Relaxed structures from a DFT study of the Si vacancy at the C core of the basal 30° Shockley partial in SiC (P63mc)

They can include metastable forms and reference structures, such as a clean host or a free molecule. Learned potentials proposed many of the starting structures, and made any amorphous part.

The defect in the dipole's cell (C448Si447, charge -1, net moment 1 μB), relaxed in r2SCAN:
895
Lattice="19.1785 -20.1684 -0.681 18.2296 20.1684 0.7312 0 0 12.3107" pbc="T T T"
Si 11.7 0.053 0.046
Si 20.82 -2.2 0.13
C 15.386 -0.34 0.076
C 17.264 -17.958 0.195
Si 20.828 -17.331 0.199
C 20.901 -5.355 0.241
Si 19.109 -4.73 0.226
C 19.057 -2.836 0.154
C 24.435 -2.802 0.184
Si 15.488 -2.225 0.183
Si 26.21 -2.139 0.197
C 15.547 -15.435 0.287
C 20.879 -15.44 0.252
Si 19.108 -14.809 0.262
C 19.137 -12.913 0.292
C 24.496 -12.931 0.316
Si 15.582 -12.286 0.324
Si 20.922 -12.29 0.293
C 15.591 -10.402 0.323
C 20.931 -10.399 0.303
Si 17.368 -9.771 0.301
Si 22.714 -9.765 0.324
C 17.364 -7.88 0.282
C 22.708 -7.863 0.318
Si 15.583 -7.258 0.296
Si 20.921 -7.245 0.283
C 15.566 -5.376 0.267
Si 13.784 -4.749 0.304
Si 24.476 -4.699 0.278
C 13.741 -2.863 0.261
C 13.803 -12.902 0.364
C 10.258 -10.381 0.426
C 26.287 -10.412 0.386
Si 12.037 -9.764 0.374
C 12.036 -7.883 0.353
Si 10.261 -7.259 0.413
Si 26.287 -7.218 0.393
C 10.268 -5.387 0.417
C 26.284 -5.304 0.359
Si 10.353 -2.14 0.38
Si 28.071 -9.781 0.452
C 28.068 -7.865 0.478
Si 8.522 -4.722 0.501
Si 29.897 -4.705 0.545
C 31.674 -5.358 0.598
C 8.572 -2.819 0.561
C 29.941 -2.806 0.605
C 3.231 -2.835 0.673
Si 5.013 -2.199 0.66
Si 31.754 -2.196 0.692
C 5.079 -0.308 0.759
C 31.878 -0.3 0.839
Si 3.328 0.319 0.781
Si 35.419 0.319 0.842
C 8.271 0.411 0.807
Si 30.141 0.343 0.912
C 3.415 2.209 0.878
Si 7.012 2.768 0.94
C 8.733 1.922 0.97
C 30.2 2.242 1.026
Si 33.736 2.845 0.963
C 7.076 4.672 1.003
Si 5.294 5.332 0.969
Si 7.109 7.848 1.042
Si 28.478 2.974 1.142
Si 10.681 5.252 1.117
Si 32.014 5.377 1.07
C 10.683 7.182 1.124
C 12.477 4.63 1.245
C 28.488 4.83 1.163
Si 26.708 5.427 1.24
C 26.707 7.305 1.232
Si 12.465 7.829 1.204
Si 28.487 7.914 1.172
C 12.462 9.737 1.216
Si 24.93 10.417 1.228
C 24.936 12.3 1.223
Si 12.473 12.913 1.249
C 24.999 2.255 1.315
Si 12.484 2.708 1.335
C 23.182 4.757 1.321
Si 16.07 5.337 1.324
Si 21.403 5.375 1.341
C 16.051 7.235 1.282
C 21.385 7.268 1.309
Si 17.825 7.871 1.303
Si 23.154 7.905 1.284
C 17.818 9.762 1.293
C 23.153 9.786 1.267
Si 14.245 10.377 1.262
Si 19.597 10.4 1.293
C 14.253 12.281 1.283
C 19.605 12.294 1.302
Si 17.829 12.913 1.311
Si 23.167 12.928 1.271
C 17.855 14.803 1.343
C 23.187 14.814 1.304
Si 16.083 15.434 1.342
Si 21.42 15.442 1.342
Si 25.075 0.353 1.436
C 14.324 2.168 1.415
C 19.705 2.215 1.425
Si 17.913 2.831 1.423
Si 23.223 2.867 1.37
C 17.863 4.721 1.356
C 16.133 17.331 1.404
Si 17.925 17.963 1.422
C 23.345 -0.297 1.524
Si 19.805 0.319 1.53
C 17.999 19.859 1.501
C 18.06 -0.325 1.566
Si 14.437 0.28 1.586
C 19.924 -17.958 1.724
Si 18.161 -17.329 1.742
C 16.399 -2.851 1.723
C 21.735 -2.824 1.692
Si 18.152 -2.213 1.679
Si 23.504 -2.182 1.688
C 12.671 -0.382 1.692
C 18.209 -15.439 1.795
Si 16.442 -14.805 1.825
Si 21.784 -14.813 1.801
C 21.813 -12.915 1.83
Si 18.249 -12.29 1.835
C 18.259 -10.402 1.839
Si 20.039 -9.769 1.838
C 14.698 -7.881 1.845
C 20.033 -7.873 1.824
Si 18.25 -7.254 1.814
C 18.231 -5.367 1.777
C 23.586 -5.337 1.819
Si 16.445 -4.741 1.787
Si 21.786 -4.719 1.773
C 27.209 -2.724 1.817
Si 12.854 -2.25 1.82
C 16.468 -12.913 1.854
Si 12.922 -12.27 1.913
Si 23.603 -12.297 1.852
C 12.927 -10.394 1.905
C 23.609 -10.399 1.87
Si 14.703 -9.769 1.866
Si 25.394 -9.767 1.915
C 25.39 -7.853 1.921
Si 12.918 -7.26 1.881
Si 23.6 -7.234 1.861
C 12.905 -5.38 1.864
Si 11.128 -4.741 1.943
Si 27.193 -4.659 1.904
Si 9.366 -9.759 1.973
C 9.367 -7.882 1.957
Si 7.599 -7.246 2.018
Si 28.967 -7.233 2.035
C 7.614 -5.365 2.038
C 11.101 -2.839 1.97
C 28.977 -5.325 2.052
Si 5.854 -4.721 2.108
Si 7.689 -2.187 2.101
Si 29.053 -2.163 2.146
C 7.798 -0.263 2.126
Si 32.583 -4.729 2.162
C 5.897 -2.827 2.169
C 32.632 -2.83 2.23
Si 2.354 -2.204 2.222
Si 34.432 -2.204 2.27
C 2.419 -0.309 2.3
Si 0.666 0.319 2.321
Si 5.984 0.31 2.306
Si 27.636 0.551 2.348
C 34.518 -0.308 2.369
Si 32.76 0.327 2.405
Si 4.325 2.828 2.439
C 29.274 -0.295 2.456
C 6.093 2.188 2.459
C 32.841 2.218 2.497
C 4.38 4.718 2.493
Si 9.754 2.661 2.611
Si 31.089 2.862 2.567
C 9.77 4.601 2.614
C 31.121 4.751 2.615
Si 7.99 5.29 2.56
C 8.004 7.208 2.587
C 27.619 2.371 2.705
Si 29.367 5.423 2.694
C 29.374 7.3 2.703
Si 9.789 7.829 2.651
C 9.786 9.74 2.68
Si 11.568 10.378 2.745
Si 25.851 2.921 2.824
C 25.826 4.795 2.797
Si 13.381 5.294 2.786
Si 24.053 5.403 2.844
C 13.369 7.206 2.754
C 18.721 7.254 2.849
C 24.043 7.289 2.821
Si 15.148 7.85 2.808
Si 20.493 7.887 2.846
Si 25.817 7.914 2.777
C 15.141 9.747 2.806
C 20.488 9.774 2.83
C 25.817 9.789 2.758
Si 16.924 10.388 2.829
Si 22.265 10.413 2.81
C 11.57 12.289 2.773
C 16.932 12.286 2.844
C 22.273 12.302 2.811
Si 15.153 12.908 2.832
Si 20.499 12.92 2.841
C 11.594 2.101 2.896
C 22.357 2.231 2.928
Si 15.227 2.807 2.94
Si 20.576 2.848 2.949
C 15.185 4.699 2.861
C 20.527 4.737 2.892
Si 18.743 5.358 2.887
C 15.179 14.802 2.865
C 20.522 14.807 2.873
Si 18.754 15.437 2.892
C 26.056 -0.247 2.99
Si 22.448 0.336 3.043
C 17.035 2.2 2.97
C 18.798 17.331 2.95
C 15.41 -0.342 3.12
C 20.704 -0.312 3.088
Si 17.15 0.305 3.081
C 19.058 -2.837 3.232
Si 20.819 -2.2 3.209
C 17.264 -17.958 3.272
Si 20.826 -17.332 3.277
C 20.879 -15.441 3.33
Si 19.107 -14.809 3.339
C 15.574 -5.382 3.343
C 20.901 -5.356 3.319
Si 19.109 -4.731 3.304
C 13.768 -2.881 3.336
C 24.452 -2.789 3.261
Si 15.505 -2.228 3.254
Si 26.238 -2.119 3.28
Si 11.791 0.227 3.284
C 15.548 -15.434 3.363
C 13.803 -12.902 3.441
C 19.137 -12.914 3.369
C 24.495 -12.925 3.394
Si 15.583 -12.287 3.401
Si 20.922 -12.29 3.37
C 15.593 -10.404 3.399
C 20.931 -10.399 3.381
Si 17.37 -9.773 3.379
Si 22.714 -9.766 3.402
C 12.035 -7.888 3.43
C 17.367 -7.882 3.359
C 22.708 -7.865 3.395
Si 15.587 -7.263 3.374
Si 20.921 -7.246 3.361
C 26.286 -5.304 3.435
Si 13.794 -4.764 3.382
Si 24.482 -4.692 3.355
C 10.256 -10.382 3.503
C 26.287 -10.411 3.463
Si 12.036 -9.768 3.45
Si 28.071 -9.78 3.529
Si 10.255 -7.272 3.483
Si 26.288 -7.218 3.469
C 10.251 -5.404 3.488
C 28.069 -7.864 3.555
Si 8.482 -4.757 3.582
Si 29.895 -4.706 3.627
C 8.475 -2.876 3.642
Si 10.242 -2.307 3.598
C 31.674 -5.358 3.677
C 3.225 -2.838 3.744
C 29.937 -2.808 3.695
Si 5.007 -2.21 3.729
Si 31.749 -2.191 3.777
C 5.064 -0.32 3.818
Si 3.317 0.315 3.849
Si 8.589 0.277 3.838
C 31.859 -0.296 3.936
Si 35.42 0.32 3.919
Si 30.102 0.351 4.007
C 3.413 2.206 3.957
Si 7.022 2.801 4.032
Si 33.735 2.845 4.04
Si 5.292 5.341 4.047
C 8.798 2.139 4.101
C 30.202 2.24 4.11
C 7.072 4.692 4.081
Si 32.015 5.376 4.147
Si 7.109 7.85 4.12
C 10.215 -0.502 4.155
Si 28.473 2.93 4.229
C 28.484 4.806 4.245
Si 10.688 5.265 4.191
C 10.684 7.189 4.197
Si 28.485 7.914 4.249
C 12.495 4.668 4.323
Si 26.71 5.421 4.318
C 26.708 7.301 4.309
Si 12.468 7.831 4.278
C 12.463 9.738 4.292
C 23.152 9.786 4.343
Si 14.247 10.378 4.339
Si 24.93 10.416 4.303
C 24.936 12.301 4.297
Si 12.473 12.913 4.327
Si 23.165 12.925 4.345
C 24.998 2.264 4.389
Si 12.528 2.773 4.418
Si 23.223 2.868 4.446
C 17.862 4.722 4.433
C 23.181 4.757 4.398
Si 16.07 5.338 4.4
Si 21.402 5.376 4.419
C 16.049 7.237 4.359
C 21.384 7.269 4.387
Si 17.825 7.871 4.381
Si 23.154 7.905 4.361
C 17.818 9.762 4.37
Si 19.597 10.4 4.371
C 14.254 12.282 4.361
C 19.606 12.294 4.379
Si 17.83 12.913 4.388
C 17.855 14.803 4.421
C 23.183 14.808 4.375
Si 16.084 15.434 4.419
Si 21.417 15.439 4.416
Si 25.114 0.371 4.497
C 14.356 2.18 4.489
C 19.706 2.215 4.503
Si 17.913 2.831 4.5
C 16.133 17.33 4.481
Si 17.924 17.963 4.5
C 18.054 -0.323 4.646
C 23.365 -0.288 4.586
Si 14.542 0.285 4.65
Si 19.802 0.319 4.609
C 17.998 19.859 4.579
C 12.853 -0.38 4.733
C 19.923 -17.959 4.803
Si 18.161 -17.33 4.82
C 16.402 -2.849 4.803
C 21.739 -2.821 4.767
Si 18.154 -2.211 4.758
Si 23.508 -2.174 4.76
C 18.209 -15.44 4.873
Si 16.441 -14.805 4.903
Si 21.783 -14.811 4.879
C 16.467 -12.913 4.933
C 21.813 -12.914 4.908
Si 18.249 -12.29 4.913
Si 23.604 -12.297 4.931
C 18.259 -10.403 4.917
C 23.609 -10.399 4.948
Si 14.708 -9.777 4.943
Si 20.039 -9.769 4.916
C 14.709 -7.896 4.922
C 20.033 -7.874 4.902
Si 18.25 -7.254 4.893
Si 23.601 -7.233 4.937
C 12.934 -5.423 4.94
C 18.231 -5.367 4.855
C 23.587 -5.337 4.893
Si 16.446 -4.741 4.866
Si 21.788 -4.718 4.85
C 27.2 -2.734 4.898
Si 12.884 -2.27 4.874
Si 12.922 -12.271 4.99
C 12.928 -10.395 4.982
Si 25.395 -9.766 4.992
C 9.367 -7.885 5.037
C 25.391 -7.852 4.998
Si 12.932 -7.286 4.958
Si 11.159 -4.833 5.015
Si 27.191 -4.663 4.983
C 11.175 -3.007 5.016
Si 9.366 -9.761 5.051
Si 7.595 -7.258 5.101
Si 28.967 -7.235 5.113
C 7.599 -5.385 5.126
C 28.975 -5.329 5.131
Si 5.836 -4.741 5.189
Si 32.585 -4.73 5.239
Si 7.61 -2.235 5.211
Si 29.024 -2.151 5.225
C 5.848 -2.859 5.253
C 32.638 -2.832 5.306
Si 2.355 -2.205 5.301
Si 34.436 -2.204 5.347
C 7.615 -0.349 5.306
C 2.421 -0.311 5.379
C 34.527 -0.309 5.445
Si 0.666 0.318 5.4
Si 5.926 0.305 5.388
C 29.162 -0.264 5.517
Si 32.773 0.329 5.474
C 6.089 2.19 5.534
Si 4.325 2.831 5.517
C 32.845 2.219 5.575
Si 31.094 2.864 5.641
C 4.38 4.721 5.57
Si 7.998 5.3 5.641
Si 9.793 2.723 5.695
C 9.79 4.64 5.706
C 31.123 4.753 5.692
C 8.005 7.214 5.665
Si 9.791 7.833 5.73
C 27.59 2.374 5.778
Si 29.369 5.425 5.763
C 13.371 7.218 5.836
C 29.375 7.301 5.777
C 9.787 9.743 5.757
C 25.816 9.789 5.835
Si 11.57 10.378 5.823
C 10.246 -0.517 5.912
Si 25.836 2.932 5.899
C 15.187 4.705 5.943
C 25.82 4.802 5.877
Si 13.387 5.313 5.874
Si 24.049 5.406 5.922
C 18.72 7.253 5.927
C 24.041 7.291 5.898
Si 15.15 7.855 5.887
Si 20.492 7.887 5.924
Si 25.816 7.914 5.853
C 15.143 9.75 5.884
C 20.488 9.774 5.908
Si 16.925 10.389 5.907
Si 22.265 10.411 5.888
C 11.571 12.289 5.851
C 16.934 12.287 5.922
C 22.274 12.301 5.89
Si 15.154 12.908 5.91
Si 20.5 12.92 5.919
C 15.181 14.801 5.943
C 25.949 -0.285 6.046
C 11.638 2.144 5.95
C 22.36 2.232 6.006
Si 15.236 2.814 6.024
Si 20.576 2.847 6.028
C 20.526 4.737 5.97
Si 18.741 5.358 5.966
C 20.523 14.806 5.952
Si 18.754 15.436 5.97
C 18.798 17.331 6.028
Si 22.458 0.336 6.113
Si 27.59 0.555 6.142
C 17.04 2.203 6.051
C 15.422 -0.337 6.221
C 20.71 -0.311 6.164
Si 11.881 0.252 6.189
Si 17.158 0.307 6.175
C 19.06 -2.835 6.311
C 24.435 -2.801 6.34
Si 15.506 -2.224 6.336
Si 20.822 -2.199 6.287
C 17.264 -17.958 6.351
Si 20.827 -17.331 6.355
C 15.547 -15.435 6.442
C 20.879 -15.441 6.407
Si 19.108 -14.809 6.417
C 19.137 -12.914 6.447
Si 20.922 -12.29 6.448
C 17.367 -7.882 6.438
Si 20.921 -7.246 6.439
C 15.574 -5.382 6.421
C 20.902 -5.355 6.396
Si 19.111 -4.73 6.382
Si 24.476 -4.699 6.434
C 13.766 -2.876 6.412
Si 26.21 -2.139 6.352
C 13.803 -12.902 6.52
C 24.498 -12.929 6.471
Si 15.583 -12.288 6.48
C 15.593 -10.406 6.479
C 20.932 -10.399 6.459
C 26.288 -10.41 6.541
Si 12.037 -9.771 6.53
Si 17.37 -9.773 6.457
Si 22.714 -9.765 6.48
C 12.036 -7.894 6.509
C 22.709 -7.863 6.473
Si 15.587 -7.263 6.451
Si 26.287 -7.218 6.548
C 26.284 -5.304 6.515
Si 13.793 -4.763 6.459
Si 10.266 -2.319 6.499
C 10.256 -10.385 6.583
Si 28.072 -9.781 6.608
C 28.069 -7.865 6.634
Si 10.255 -7.28 6.569
C 10.254 -5.417 6.57
Si 8.488 -4.765 6.659
Si 29.897 -4.705 6.7
C 8.492 -2.889 6.706
C 31.674 -5.358 6.754
C 3.219 -2.841 6.828
C 29.941 -2.806 6.761
Si 4.998 -2.212 6.817
Si 31.754 -2.196 6.848
Si 8.672 0.232 6.809
C 5.048 -0.32 6.912
Si 3.313 0.316 6.938
C 31.879 -0.3 6.995
Si 35.421 0.319 7
C 3.412 2.207 7.034
Si 30.142 0.343 7.067
Si 7.045 2.78 7.101
Si 33.736 2.844 7.119
Si 5.299 5.335 7.124
C 8.84 2.107 7.154
C 30.2 2.242 7.182
C 7.084 4.681 7.155
Si 32.014 5.376 7.226
Si 7.11 7.852 7.198
Si 28.478 2.974 7.298
C 28.488 4.83 7.318
Si 10.694 5.282 7.281
C 10.687 7.2 7.28
Si 28.486 7.912 7.328
C 12.497 4.678 7.407
Si 26.708 5.426 7.396
C 16.048 7.238 7.439
C 26.706 7.304 7.387
Si 12.469 7.836 7.362
Si 23.153 7.905 7.44
C 12.465 9.741 7.372
C 17.818 9.762 7.449
C 23.151 9.785 7.422
Si 14.248 10.379 7.418
Si 19.598 10.4 7.449
Si 24.929 10.413 7.384
C 14.254 12.283 7.439
C 24.935 12.296 7.381
Si 12.474 12.913 7.405
Si 23.164 12.92 7.428
C 24.998 2.254 7.47
Si 12.53 2.782 7.499
Si 23.222 2.867 7.526
C 17.861 4.722 7.513
C 23.181 4.756 7.477
Si 16.068 5.339 7.483
Si 21.402 5.375 7.497
C 21.384 7.268 7.465
Si 17.824 7.871 7.46
C 19.607 12.295 7.458
Si 17.83 12.913 7.467
C 17.857 14.803 7.5
C 23.179 14.8 7.461
Si 16.084 15.434 7.498
Si 21.416 15.437 7.498
Si 25.074 0.354 7.592
C 14.35 2.184 7.567
C 19.705 2.215 7.583
Si 17.912 2.832 7.582
C 16.135 17.331 7.56
Si 17.927 17.963 7.58
C 18.06 -0.322 7.729
C 23.345 -0.297 7.681
Si 14.482 0.288 7.727
Si 19.806 0.32 7.69
C 18.002 19.858 7.661
C 21.735 -2.823 7.849
Si 18.155 -2.211 7.837
Si 23.504 -2.182 7.844
C 12.74 -0.36 7.785
C 19.925 -17.959 7.88
Si 18.162 -17.33 7.898
C 18.232 -5.367 7.933
Si 16.447 -4.74 7.944
Si 21.786 -4.719 7.93
C 16.404 -2.849 7.881
Si 12.85 -2.242 7.935
C 18.21 -15.44 7.951
Si 16.442 -14.806 7.981
Si 21.786 -14.814 7.955
C 16.468 -12.913 8.011
C 21.814 -12.915 7.985
Si 18.249 -12.29 7.991
Si 23.604 -12.297 8.008
C 18.26 -10.403 7.995
C 23.609 -10.399 8.025
Si 14.704 -9.772 8.021
Si 20.039 -9.769 7.994
C 14.702 -7.887 7.999
C 20.034 -7.873 7.979
Si 12.922 -7.269 8.034
Si 18.251 -7.254 7.97
Si 23.6 -7.234 8.017
C 12.912 -5.397 8.013
C 23.586 -5.337 7.975
C 27.209 -2.724 7.972
Si 12.922 -12.271 8.07
C 12.927 -10.395 8.062
Si 9.366 -9.761 8.132
Si 25.395 -9.767 8.071
C 9.367 -7.886 8.12
C 25.39 -7.853 8.077
Si 11.137 -4.767 8.083
Si 27.193 -4.659 8.06
C 11.114 -2.891 8.063
Si 7.597 -7.254 8.182
Si 28.967 -7.233 8.19
C 7.606 -5.38 8.209
C 28.977 -5.325 8.208
Si 5.845 -4.735 8.267
Si 32.583 -4.729 8.317
C 5.872 -2.85 8.328
Si 7.653 -2.226 8.293
Si 29.053 -2.163 8.301
C 32.633 -2.83 8.386
Si 2.36 -2.205 8.384
Si 34.433 -2.204 8.426
C 7.725 -0.347 8.393
Si 5.992 0.297 8.446
C 2.43 -0.311 8.469
C 34.519 -0.308 8.526
Si 0.673 0.318 8.483
Si 27.636 0.551 8.503
C 29.273 -0.295 8.612
Si 32.761 0.327 8.561
C 6.104 2.185 8.603
Si 4.335 2.825 8.589
C 4.384 4.717 8.646
C 32.841 2.218 8.653
Si 31.09 2.862 8.723
Si 7.999 5.297 8.718
C 8.004 7.212 8.742
Si 9.789 2.702 8.769
C 9.787 4.631 8.781
C 31.122 4.751 8.771
Si 29.367 5.423 8.85
Si 9.79 7.83 8.813
C 9.787 9.741 8.838
C 27.619 2.371 8.861
C 13.368 7.212 8.92
C 29.374 7.3 8.859
Si 25.817 7.914 8.933
C 25.816 9.789 8.916
Si 11.569 10.378 8.902
C 11.571 12.29 8.929
C 11.628 2.144 9.022
Si 25.851 2.921 8.98
C 15.182 4.701 9.025
C 20.526 4.737 9.048
C 25.826 4.795 8.953
Si 13.38 5.302 8.963
Si 18.741 5.358 9.045
Si 24.053 5.403 9
C 18.72 7.253 9.005
C 24.043 7.289 8.976
Si 15.148 7.852 8.968
Si 20.492 7.887 9.002
C 15.142 9.749 8.963
C 20.488 9.774 8.987
Si 16.924 10.388 8.986
Si 22.265 10.412 8.967
C 16.933 12.287 9
C 22.274 12.301 8.972
Si 15.153 12.908 8.988
Si 20.501 12.92 8.999
C 15.18 14.802 9.021
C 20.524 14.806 9.034
Si 18.756 15.437 9.05
C 26.056 -0.247 9.145
C 17.032 2.201 9.132
C 22.356 2.231 9.085
Si 15.224 2.809 9.108
Si 20.574 2.848 9.107
C 18.802 17.331 9.11
C 20.702 -0.312 9.247
Si 17.141 0.305 9.247
Si 22.446 0.336 9.201
C 15.395 -0.338 9.289
Si 11.804 0.25 9.309
C 17.265 -17.958 9.427
Si 20.831 -17.334 9.43
C 19.056 -2.836 9.391
C 24.452 -2.789 9.416
Si 15.495 -2.224 9.405
Si 20.817 -2.2 9.367
Si 26.238 -2.119 9.436
C 15.548 -15.435 9.519
C 20.881 -15.442 9.484
Si 19.109 -14.81 9.494
C 19.137 -12.914 9.525
C 24.495 -12.927 9.549
Si 20.923 -12.29 9.526
C 20.931 -10.399 9.536
Si 17.369 -9.772 9.534
C 17.365 -7.881 9.515
Si 15.585 -7.261 9.528
Si 20.92 -7.246 9.517
C 15.57 -5.38 9.497
C 20.901 -5.355 9.475
Si 13.789 -4.757 9.529
Si 19.108 -4.73 9.461
Si 24.482 -4.692 9.511
C 13.756 -2.876 9.467
C 13.804 -12.902 9.597
Si 15.583 -12.287 9.557
C 15.592 -10.403 9.556
C 26.288 -10.412 9.619
Si 12.036 -9.765 9.607
Si 22.714 -9.766 9.558
C 12.035 -7.884 9.587
C 22.708 -7.865 9.551
Si 10.258 -7.26 9.643
Si 26.288 -7.218 9.625
C 10.257 -5.389 9.645
C 26.286 -5.304 9.591
Si 10.25 -2.248 9.639
C 10.233 -0.466 9.612
C 10.257 -10.381 9.661
Si 28.071 -9.781 9.686
C 28.069 -7.865 9.711
Si 8.49 -4.741 9.746
C 31.673 -5.358 9.832
Si 29.895 -4.706 9.783
C 8.489 -2.865 9.813
C 3.237 -2.835 9.909
C 29.937 -2.808 9.85
Si 5.027 -2.207 9.896
Si 31.749 -2.191 9.932
C 5.118 -0.317 9.996
Si 3.35 0.314 10.018
Si 8.684 0.269 10.014
C 31.859 -0.296 10.091
Si 35.422 0.319 10.075
C 3.42 2.205 10.109
Si 30.101 0.351 10.162
C 8.808 2.14 10.23
Si 7.032 2.794 10.174
Si 33.736 2.845 10.196
C 7.074 4.689 10.231
Si 5.295 5.339 10.2
C 30.202 2.24 10.266
Si 32.015 5.376 10.303
Si 7.11 7.848 10.276
Si 28.473 2.93 10.384
C 28.484 4.806 10.4
Si 10.68 5.25 10.367
C 10.681 7.181 10.364
Si 12.464 7.828 10.443
Si 28.486 7.915 10.406
C 24.998 2.264 10.544
C 12.482 4.647 10.499
Si 26.71 5.421 10.474
C 16.049 7.236 10.517
C 21.385 7.269 10.542
C 26.708 7.302 10.465
Si 17.825 7.871 10.538
Si 23.154 7.905 10.517
C 12.462 9.736 10.451
C 17.818 9.762 10.526
C 23.153 9.786 10.5
Si 14.245 10.377 10.496
Si 19.597 10.4 10.527
Si 24.93 10.417 10.463
C 14.253 12.281 10.517
C 19.606 12.294 10.536
C 24.937 12.301 10.462
Si 12.473 12.913 10.483
Si 17.83 12.913 10.545
Si 23.167 12.926 10.508
C 23.189 14.81 10.543
Si 12.498 2.732 10.585
Si 23.223 2.868 10.601
C 17.861 4.721 10.591
C 23.181 4.757 10.554
Si 16.068 5.336 10.562
Si 21.403 5.376 10.574
C 17.856 14.803 10.578
Si 16.084 15.434 10.575
Si 21.423 15.441 10.577
C 16.135 17.33 10.637
C 23.366 -0.289 10.741
Si 25.114 0.371 10.652
C 14.336 2.172 10.655
C 19.702 2.214 10.661
Si 17.909 2.83 10.66
Si 17.926 17.963 10.657
C 18.001 19.858 10.737
C 18.043 -0.323 10.808
Si 14.485 0.278 10.822
Si 19.795 0.318 10.768
C 21.739 -2.821 10.923
Si 18.145 -2.212 10.915
Si 23.508 -2.175 10.916
C 12.781 -0.387 10.87
C 19.927 -17.959 10.957
Si 18.163 -17.33 10.975
C 18.21 -15.44 11.028
Si 21.784 -14.812 11.033
Si 18.248 -7.253 11.048
C 18.227 -5.366 11.011
C 23.587 -5.337 11.049
Si 16.44 -4.739 11.021
Si 21.788 -4.718 11.006
C 16.389 -2.846 10.959
Si 12.87 -2.255 11.001
Si 16.442 -14.805 11.058
C 16.467 -12.912 11.088
C 21.813 -12.914 11.063
Si 12.922 -12.269 11.146
Si 18.249 -12.29 11.068
Si 23.604 -12.298 11.086
C 12.928 -10.392 11.139
C 18.259 -10.402 11.073
C 23.609 -10.399 11.104
Si 14.705 -9.77 11.099
Si 20.038 -9.769 11.072
Si 25.394 -9.767 11.148
C 14.702 -7.886 11.077
C 20.032 -7.873 11.057
Si 12.925 -7.265 11.112
Si 23.6 -7.234 11.093
C 12.919 -5.394 11.093
Si 27.191 -4.663 11.138
C 27.2 -2.734 11.053
Si 9.368 -9.754 11.208
C 9.371 -7.874 11.196
C 25.39 -7.853 11.154
Si 11.145 -4.766 11.169
C 11.143 -2.915 11.151
Si 7.601 -7.245 11.262
Si 28.966 -7.235 11.268
C 7.615 -5.366 11.293
C 28.975 -5.329 11.286
Si 5.858 -4.719 11.35
Si 32.584 -4.73 11.394
C 5.896 -2.825 11.422
Si 7.68 -2.167 11.411
Si 29.023 -2.151 11.38
C 32.637 -2.833 11.461
Si 2.362 -2.203 11.458
Si 34.435 -2.204 11.502
C 2.435 -0.309 11.537
C 34.525 -0.309 11.6
Si 0.674 0.318 11.556
Si 6.009 0.323 11.571
Si 32.773 0.329 11.629
C 29.161 -0.264 11.673
C 7.8 -0.24 11.689
C 6.087 2.202 11.679
C 32.845 2.219 11.73
Si 4.325 2.832 11.665
C 4.38 4.721 11.724
Si 31.094 2.864 11.797
C 31.123 4.753 11.847
Si 7.992 5.285 11.798
C 8.003 7.205 11.821
C 27.59 2.374 11.934
Si 9.733 2.633 11.851
C 9.766 4.585 11.879
Si 29.369 5.425 11.919
C 29.375 7.302 11.933
Si 9.788 7.827 11.89
C 9.786 9.739 11.915
C 25.821 4.802 12.032
Si 13.378 5.293 12.035
C 13.369 7.205 11.996
Si 15.147 7.85 12.044
Si 25.818 7.915 12.009
C 15.141 9.747 12.04
C 25.819 9.791 11.992
Si 11.567 10.377 11.98
Si 22.265 10.413 12.044
C 11.57 12.289 12.006
C 22.273 12.302 12.048
C 11.544 2.025 12.114
Si 25.837 2.932 12.054
C 15.182 4.698 12.102
C 20.528 4.737 12.125
Si 18.743 5.358 12.121
Si 24.05 5.406 12.077
C 18.722 7.253 12.082
C 24.042 7.291 12.054
Si 20.493 7.887 12.079
C 20.488 9.774 12.064
Si 16.923 10.387 12.063
C 16.932 12.286 12.078
Si 15.153 12.907 12.065
Si 20.5 12.921 12.076
C 15.18 14.801 12.098
C 20.524 14.808 12.109
Si 18.756 15.437 12.126
C 25.95 -0.285 12.201
C 17.028 2.2 12.21
C 22.36 2.231 12.161
Si 15.22 2.804 12.183
Si 20.577 2.847 12.183
C 18.803 17.332 12.185
C 20.71 -0.312 12.318
Si 17.134 0.305 12.334
Si 22.458 0.336 12.267
Si 27.59 0.555 12.297
